Relaxed point defects in Ag2PdCl4 (Cmce)

Each is one defect in a periodic cell, named by the atoms that it adds and removes. Nearby atoms may have rearranged, and its site needn't be the most stable one. Unless it was free, the lattice is the bulk crystal's, which may come from another functional.

S in place of one Cl atom (Ag16Cl31Pd8S, charge -1), relaxed in r2SCAN+rVV10:
56
Lattice="0 7.9445 -7.9984 0 7.9445 7.9984 10.0543 7.9445 0" pbc="T T T"
Ag 2.849 9.293 -6.838
Cl 10.013 17.366 -6.4
Cl 5.285 13.447 -6.169
Ag 7.893 14.169 -6.22
Cl 4.748 9.88 -5.338
Cl 7.28 15.882 -4.115
Cl 8.05 11.84 -3.958
Cl 2.408 8.015 -3.872
Pd 4.724 8.095 -3.86
Pd 0.043 11.902 -3.939
Cl 2.347 11.962 -3.912
Cl 4.719 6.402 -2.293
Cl 4.92 14.414 -2.34
Cl 0.073 10.402 -2.173
Ag 7.354 13.678 -2.158
Ag 7.613 17.588 -2.095
Ag 2.286 13.658 -1.983
Ag 2.168 5.609 -1.938
Ag 8.007 9.715 -1.921
Ag 2.718 9.773 -1.913
Cl 5.289 10.478 -1.781
Cl 9.83 14.467 -1.757
S 1.927 15.464 -0.244
Pd 9.729 7.866 -0.127
Cl 2.122 7.915 0.049
Cl 7.314 8.048 -0.023
Cl 2.929 11.805 0.033
Pd 5.246 11.945 -0.005
Cl 7.564 12.038 -0.036
Cl 7.523 15.964 0.048
Cl 7.504 19.757 0.038
Cl 2.868 4.079 0.148
Pd 9.852 15.908 0.054
Pd 5.188 19.897 0.061
Cl 5.196 13.476 1.753
Ag 7.543 10.201 1.924
Ag 2.768 14.398 1.907
Cl 9.879 17.343 1.865
Ag 2.679 6.094 2.074
Ag 2.296 10.187 2.065
Ag 7.689 14.213 2.132
Ag 7.307 18.057 2.084
Cl 4.978 9.606 2.248
Cl 0.221 13.436 2.237
Cl 0.056 5.476 2.306
Cl 2.635 8.045 3.882
Pd 4.955 8.007 3.917
Cl 2.636 12.074 3.911
Pd 0.322 11.943 3.987
Cl 7.765 11.866 4.033
Cl 7.048 16.002 4.061
Cl 0.42 10.443 5.746
Ag 7.095 13.603 6.07
Cl 9.563 14.34 6.085
Cl 5.098 10.503 6.24
Ag 2.833 9.334 6.302

S in place of one Cl atom (Ag16Cl31Pd8S, charge +1, atomic moments summing to 1.8 μB), loosely relaxed in r2SCAN+rVV10:
56
Lattice="0 7.9445 -7.9984 0 7.9445 7.9984 10.0543 7.9445 0" pbc="T T T"
Cl 0.021 9.583 -6.292
Cl 5.029 13.495 -6.317
Ag 2.548 9.919 -6.117
Ag 7.53 14.052 -6.043
Cl 2.73 7.887 -3.982
Pd 5.05 7.942 -3.976
Cl 2.317 11.921 -4.004
Cl 7.768 11.909 -3.976
Cl 7.339 15.856 -4.028
Cl 0.053 2.395 -2.302
Cl 5.054 6.374 -2.271
Cl 5.005 14.301 -2.349
Cl 10.045 18.332 -2.26
Ag 2.523 5.754 -1.954
Ag 2.504 9.721 -2.049
Ag 7.564 9.787 -2
Ag 7.53 13.731 -1.978
Ag 7.523 17.671 -2.041
Ag 2.544 13.946 -1.857
Cl 10.048 14.372 -1.767
Cl 5.041 10.309 -1.686
Cl 0.041 14.251 -1.667
Cl 2.689 11.884 -0.064
Cl 7.315 19.849 -0.064
Pd 4.993 3.963 -0.007
Cl 2.295 7.943 -0.004
Cl 7.733 7.951 -0.017
Pd 5.007 11.909 -0.015
Cl 7.331 11.931 0.024
Pd 0.039 15.889 0.019
Cl 7.699 15.889 -0.011
Pd 10.028 15.885 -0.011
Cl 2.677 3.994 0.06
S 2.272 15.87 0.063
Cl 4.979 13.547 1.642
Cl 10.028 17.4 1.741
Ag 2.476 14.103 1.903
Ag 2.474 10.146 1.969
Ag 7.549 10.05 1.982
Ag 7.526 14.104 2.018
Ag 7.548 18.104 1.969
Ag 2.511 6.174 2.056
Cl 5.027 9.55 2.28
Cl 10.046 13.454 2.265
Cl 5.04 17.495 2.342
Cl 10.05 21.446 2.294
Cl 2.697 8.04 3.973
Pd 5.015 7.963 3.965
Pd 0.038 11.923 3.997
Cl 7.726 11.895 3.979
Pd 10.052 11.915 3.997
Cl 2.359 11.965 3.968
Cl 7.373 15.91 4.011
Ag 7.574 13.729 5.957
Ag 2.485 9.642 6.173
Cl 4.964 10.298 6.312

S in place of one Cl atom (Ag16Cl31Pd8S, atomic moments summing to 0.9 μB), relaxed in r2SCAN+rVV10:
56
Lattice="0 7.9445 -7.9984 0 7.9445 7.9984 10.0543 7.9445 0" pbc="T T T"
Ag 2.563 9.742 -6.839
Cl 0.006 9.421 -6.329
Cl 5.178 13.393 -6.173
Ag 7.683 14.093 -5.96
Cl 4.826 9.635 -5.582
Cl 2.473 7.958 -4.02
Pd 0.106 11.902 -3.961
Cl 2.41 12.024 -3.95
Cl 7.226 15.904 -3.968
Pd 4.785 8.007 -3.932
Cl 7.986 11.882 -3.838
Cl 4.736 6.416 -2.251
Cl 4.826 14.409 -2.334
Cl 0.167 10.367 -2.232
Ag 2.133 5.697 -2.099
Ag 2.776 9.741 -2.052
Ag 2.312 13.771 -1.99
Ag 7.654 17.685 -1.977
Ag 8.004 9.674 -1.898
Ag 7.227 13.648 -1.894
Cl 5.301 10.369 -1.769
Cl 9.766 14.418 -1.723
Cl 2.963 11.857 -0.064
S 2.074 15.488 -0.08
Pd 5.086 4.031 -0.007
Cl 7.489 7.915 0.022
Cl 2.066 7.984 -0.02
Cl 7.604 11.838 0.033
Pd 5.283 11.88 -0.025
Pd 9.794 15.933 0.022
Cl 7.466 15.951 0.043
Cl 7.396 19.789 -0.044
Cl 2.767 4.181 0.051
Cl 5.257 13.418 1.72
Cl 9.832 17.439 1.781
Ag 2.32 10.157 1.902
Ag 2.637 6.211 1.99
Ag 2.75 14.179 1.954
Ag 7.56 10.058 2.057
Ag 7.709 14.212 2.099
Ag 7.335 18.21 2.131
Cl 4.98 9.576 2.24
Cl 0.09 13.448 2.247
Cl 0.066 5.5 2.307
Cl 2.565 12.047 3.796
Pd 4.905 8.029 3.949
Cl 2.587 8.09 3.875
Pd 0.255 11.95 3.994
Cl 7.831 11.859 4.067
Cl 7.116 15.953 4.096
Cl 0.415 10.416 5.732
Ag 7.223 13.723 5.982
Cl 5.006 10.561 6.146
Cl 9.793 14.199 6.235
Ag 2.816 9.281 6.31
Pd 9.876 15.748 7.97

S in place of one Cl atom (Ag16Cl31Pd8S, charge +3), relaxed in r2SCAN+rVV10:
56
Lattice="0 7.9445 -7.9984 0 7.9445 7.9984 10.0543 7.9445 0" pbc="T T T"
Pd 0.009 7.951 -7.957
S 0.002 9.487 -6.336
Ag 2.353 9.967 -5.991
Ag 7.537 13.98 -5.98
Cl 0.005 5.61 -5.611
Cl 4.872 9.679 -5.585
Cl 2.633 7.906 -3.95
Pd 4.953 7.97 -3.991
Cl 2.312 11.934 -3.967
Cl 7.725 11.907 -3.995
Pd 5.105 15.909 -4.001
Cl 7.432 15.85 -3.951
Pd 10.051 19.846 -3.993
Cl 0.001 10.234 -2.368
Cl 5.039 14.234 -2.381
Ag 2.506 9.815 -1.965
Ag 7.531 9.841 -2.013
Ag 7.544 13.759 -1.953
Ag 2.525 13.9 -2.008
Ag 7.532 17.806 -1.971
Ag 2.527 5.816 -1.946
Cl 5.02 10.239 -1.603
Cl 0.018 14.212 -1.649
Cl 10.053 14.213 -1.587
Cl 5.011 18.198 -1.612
Cl 2.67 3.918 0.047
Pd 4.994 3.964 0.017
Cl 2.315 7.942 0.034
Cl 7.716 7.952 0.011
Cl 2.734 11.949 -0.006
Pd 5.054 11.909 0.016
Cl 7.375 11.864 0.044
Cl 7.727 15.918 0.006
Pd 10.049 15.899 0.021
Cl 7.315 19.889 -0.005
Cl 2.36 15.865 0.055
Cl 5.01 5.644 1.628
Cl 5.056 13.594 1.624
Cl 10.046 17.562 1.643
Ag 2.499 6.043 2.008
Ag 7.691 9.881 2.02
Ag 2.562 10.069 1.974
Ag 7.557 14.04 1.999
Ag 7.467 18.002 1.975
Ag 2.536 13.938 2.06
Cl 5.168 9.661 2.395
Cl 10.046 13.581 2.395
Cl 2.79 7.999 3.931
Cl 7.271 15.969 3.943
Cl 2.321 11.889 4.023
Cl 7.736 11.867 3.978
Pd 10.051 19.838 4.01
Cl 5.049 14.229 5.612
Cl 10.048 18.189 5.648
Ag 7.574 13.833 5.949
Ag 2.504 9.765 5.997

S in place of one Cl atom (Ag16Cl31Pd8S, charge +2, atomic moments summing to 0.7 μB), relaxed in r2SCAN+rVV10:
56
Lattice="0 7.9445 -7.9984 0 7.9445 7.9984 10.0543 7.9445 0" pbc="T T T"
S 0.012 9.396 -6.362
Ag 2.329 10.031 -6.048
Ag 7.523 14.004 -5.976
Cl 4.844 9.629 -5.658
Cl 2.603 7.895 -3.962
Pd 4.923 7.976 -4.017
Pd 0.005 11.886 -4.021
Cl 2.326 11.92 -3.995
Cl 7.734 11.925 -4.002
Pd 5.129 15.914 -4.022
Cl 7.451 15.867 -3.968
Cl 5.019 6.347 -2.364
Cl 0.009 10.257 -2.357
Cl 5.061 14.284 -2.365
Cl 0.005 2.386 -2.322
Ag 2.509 5.762 -1.98
Ag 2.529 9.814 -2.009
Ag 7.55 9.78 -2.038
Ag 2.534 13.822 -2.05
Ag 7.537 17.773 -1.985
Ag 7.548 13.727 -1.948
Cl 5.035 10.282 -1.658
Cl 10.049 14.266 -1.626
Cl 2.683 3.929 0.017
Pd 5.006 3.968 0.001
Cl 7.72 7.906 -0.024
Pd 0.006 7.966 0.02
Cl 2.327 7.964 -0.007
Pd 5.057 11.912 -0.001
Cl 7.377 11.855 0.033
Cl 2.734 11.96 -0.032
Cl 2.346 15.836 -0.032
Cl 7.739 15.931 0.013
Cl 7.329 19.887 -0.009
Cl 5.064 13.552 1.644
Cl 5.003 5.606 1.651
Cl 0.015 9.567 1.696
Ag 2.593 10.107 1.944
Ag 2.493 6.104 1.977
Ag 7.722 9.977 1.974
Ag 2.547 14.005 2.026
Ag 7.566 14.082 2
Ag 7.472 18.045 1.975
Cl 0.003 5.561 2.314
Cl 5.19 9.626 2.342
Cl 0.007 13.521 2.306
Cl 2.816 7.998 3.908
Cl 7.239 15.982 3.913
Pd 0.004 11.918 3.987
Cl 2.326 11.896 3.984
Cl 7.743 11.889 3.976
Ag 7.527 13.765 5.942
Ag 2.519 9.741 5.953
Cl 10.05 14.291 6.213
Cl 5.025 10.306 6.329
Pd 0.005 7.936 7.966
